Relaxed surfaces of Nd2SiP (Cmcm)

Miller indices refer to the conventional cell with roughly a = 4.3 Å, b = 23.3 Å, c = 4.0 Å. A slab's termination, or an adsorbate's site, needn't be the most stable one. Unless it was free, the lattice is the bulk crystal's, which may come from another functional.

A (111) slab (12 Nd, 6 P and 6 Si atoms), relaxed in r2SCAN:
24
Lattice="5.8996 0 0 -1.5766 11.7588 0 0 0 22.6248" pbc="T T F"
Si 5.437 0.368 7.882
Nd 2.474 1.082 7.856
P 2.561 3.852 8.201
Nd -0.396 3.856 8.382
P -0.381 6.745 8.491
Nd 2.57 6.647 8.657
Nd -0.491 9.579 8.89
Si 2.45 10.475 8.982
Si 1.081 11.727 10.727
Nd 5.6 0.731 10.863
Nd 2.658 3.477 11.164
P -0.286 3.552 11.177
P 2.676 6.366 11.448
Nd -0.268 6.441 11.461
Nd 2.69 9.187 11.762
Si -0.268 9.949 11.898
Si 4.262 11.201 13.643
Nd 2.88 0.339 13.735
Nd -0.18 3.271 13.967
P 2.771 3.173 14.133
Nd 2.786 6.062 14.243
P -0.171 6.066 14.424
Si 2.852 9.549 14.743
Nd -0.084 8.835 14.769

A (111) slab with O added as an adsorbate (12 Nd, 1 O, 6 P and 6 Si atoms), relaxed in r2SCAN with the first 12 atoms held:
25
Lattice="5.8996 0 0 -1.5766 11.7588 0 0 0 22.6248" pbc="T T F"
Si 5.437 0.368 6.632
Nd 2.474 1.082 6.606
P 2.561 3.852 6.951
Nd -0.396 3.856 7.132
P -0.381 6.745 7.241
Nd 2.57 6.647 7.407
Nd -0.491 9.579 7.64
Si 2.45 10.475 7.732
Si 1.081 11.727 9.477
Nd 5.6 0.731 9.613
Nd 2.658 3.477 9.914
P -0.286 3.552 9.927
Nd -0.277 6.44 10.221
P 2.667 6.355 10.197
Nd 2.683 9.172 10.465
Si -0.274 9.938 10.673
Si 4.274 11.171 12.32
Nd 2.876 0.264 12.579
Nd -0.178 3.269 12.724
P 2.772 3.134 12.88
Nd 2.771 6.044 12.996
P -0.176 6.038 13.195
Si 2.94 9.428 13.489
Nd -0.062 8.853 13.562
O 1.659 10.3 14.204

A (111) slab with O added as an adsorbate (12 Nd, 1 O, 6 P and 6 Si atoms), relaxed in r2SCAN with the first 12 atoms held:
25
Lattice="5.8996 0 0 -1.5766 11.7588 0 0 0 22.6248" pbc="T T F"
Si 5.437 0.368 6.632
Nd 2.474 1.082 6.606
P 2.561 3.852 6.951
Nd -0.396 3.856 7.132
P -0.381 6.745 7.241
Nd 2.57 6.647 7.407
Nd -0.491 9.579 7.64
Si 2.45 10.475 7.732
Si 1.081 11.727 9.477
Nd 5.6 0.731 9.613
Nd 2.658 3.477 9.914
P -0.286 3.552 9.927
P 2.664 6.347 10.204
Nd -0.281 6.438 10.219
Nd 2.699 9.15 10.479
Si -0.275 9.912 10.617
O 5.408 0.833 12.349
Nd 3.015 0.359 12.427
Si 4.33 10.967 12.464
Nd -0.238 3.197 12.682
P 2.707 3.175 12.869
Nd 2.771 6.049 12.999
P -0.199 6.07 13.203
Si 2.83 9.468 13.482
Nd -0.048 8.804 13.598

A (111) slab with S added as an adsorbate (12 Nd, 6 P, 1 S and 6 Si atoms), relaxed in r2SCAN with the first 12 atoms held:
25
Lattice="5.8996 0 0 -1.5766 11.7588 0 0 0 22.6248" pbc="T T F"
Si 5.437 0.368 6.632
Nd 2.474 1.082 6.606
P 2.561 3.852 6.951
Nd -0.396 3.856 7.132
P -0.381 6.745 7.241
Nd 2.57 6.647 7.407
Nd -0.491 9.579 7.64
Si 2.45 10.475 7.732
Si 1.081 11.727 9.477
Nd 5.6 0.731 9.613
Nd 2.658 3.477 9.914
P -0.286 3.552 9.927
Nd -0.274 6.435 10.212
P 2.672 6.363 10.202
Nd 2.675 9.186 10.485
Si -0.277 9.944 10.661
Si 4.303 11.182 12.334
Nd 2.883 0.309 12.587
Nd -0.164 3.256 12.723
P 2.789 3.144 12.862
Nd 2.791 6.024 12.996
P -0.156 6.022 13.182
Si 2.978 9.394 13.424
Nd -0.035 8.816 13.558
S 1.761 10.467 14.898
